Relaxed structures from a DFT study of the gas-phase abstraction Ru(CH2CHCHCH2)(PhEt) + OH → Ru(cyclo[C(CHCH3)CHCHCHCHCH])(CH2CHCHCH2) + H2O; PhEt: ethylbenzene

They can include metastable forms and fragments. Learned potentials proposed many of the starting structures.

The products' complex (12 C, 17 H, 1 O and 1 Ru atoms, doublet), relaxed in ωB97X-D3(BJ):
31
pbc="F F F"
Ru -0.194 0.455 0.717
C 1.563 1.314 -0.153
H 2.437 0.666 -0.287
H 1.355 1.942 -1.027
C 1.34 1.836 1.168
H 2.026 1.663 2.003
C 0.067 2.436 1.396
H -0.232 2.733 2.406
C -0.833 2.446 0.272
H -1.874 2.719 0.48
H -0.472 2.829 -0.69
C 1.132 -2.263 -2.167
H 2.066 -2.646 -2.603
H 0.933 -1.263 -2.596
H 0.308 -2.917 -2.508
C 1.213 -2.206 -0.679
H -0.479 0.854 -1.851
H 2.135 -2.508 -0.174
C 0.155 -1.688 0.147
C -1.08 -1.214 -0.425
H -1.253 -1.286 -1.498
C -2.075 -0.646 0.411
H -2.987 -0.254 -0.042
C -1.87 -0.503 1.807
H -2.624 -0.015 2.426
C -0.632 -0.92 2.372
H -0.441 -0.771 3.437
C 0.355 -1.532 1.558
H 1.309 -1.836 1.993
O -0.612 0.826 -2.818
H -0.739 1.747 -3.072

The reactants' complex (12 C, 17 H, 1 O and 1 Ru atoms, doublet), relaxed in ωB97X-D3(BJ):
31
pbc="F F F"
Ru 0.962 1.006 -0.287
C 1.363 0.462 1.689
H 1.095 -0.542 2.037
H 2.4 0.743 1.915
C 0.324 1.447 1.708
H -0.686 1.197 2.042
C 0.529 2.639 0.967
H -0.329 3.289 0.766
C 1.783 2.82 0.278
H 1.833 3.64 -0.447
H 2.727 2.65 0.813
C 1.182 -2.732 -0.379
H 1.801 -3.506 -0.859
H 0.811 -3.146 0.573
H 1.831 -1.873 -0.148
C 0.042 -2.307 -1.305
H -0.561 -3.191 -1.581
H 0.466 -1.901 -2.235
C -0.892 -1.269 -0.713
C -1.194 -0.087 -1.417
H -0.734 0.083 -2.394
C -2.1 0.85 -0.892
H -2.317 1.761 -1.456
C -2.743 0.604 0.32
H -3.461 1.325 0.72
C -2.462 -0.575 1.02
H -2.965 -0.779 1.969
C -1.54 -1.49 0.516
H -1.333 -2.408 1.075
O 1.645 0.484 -2.029
H 2.521 0.805 -2.266

The reactants' complex (12 C, 17 H, 1 O and 1 Ru atoms, doublet), relaxed in ωB97X-V:
31
pbc="F F F"
Ru 0.898 1.027 -0.314
C 1.32 0.504 1.665
H 1.045 -0.491 2.037
H 2.365 0.775 1.872
C 0.295 1.505 1.683
H -0.713 1.28 2.045
C 0.513 2.683 0.922
H -0.333 3.353 0.727
C 1.765 2.832 0.218
H 1.824 3.647 -0.514
H 2.711 2.652 0.75
C 1.217 -2.77 -0.347
H 1.837 -3.534 -0.844
H 0.825 -3.217 0.582
H 1.873 -1.928 -0.071
C 0.099 -2.301 -1.281
H -0.507 -3.169 -1.598
H 0.546 -1.869 -2.19
C -0.842 -1.273 -0.678
C -1.151 -0.085 -1.374
H -0.704 0.088 -2.358
C -2.096 0.824 -0.86
H -2.332 1.73 -1.427
C -2.757 0.551 0.336
H -3.505 1.249 0.726
C -2.459 -0.627 1.032
H -2.979 -0.854 1.969
C -1.507 -1.518 0.538
H -1.296 -2.439 1.092
O 1.591 0.512 -2.053
H 2.458 0.863 -2.286
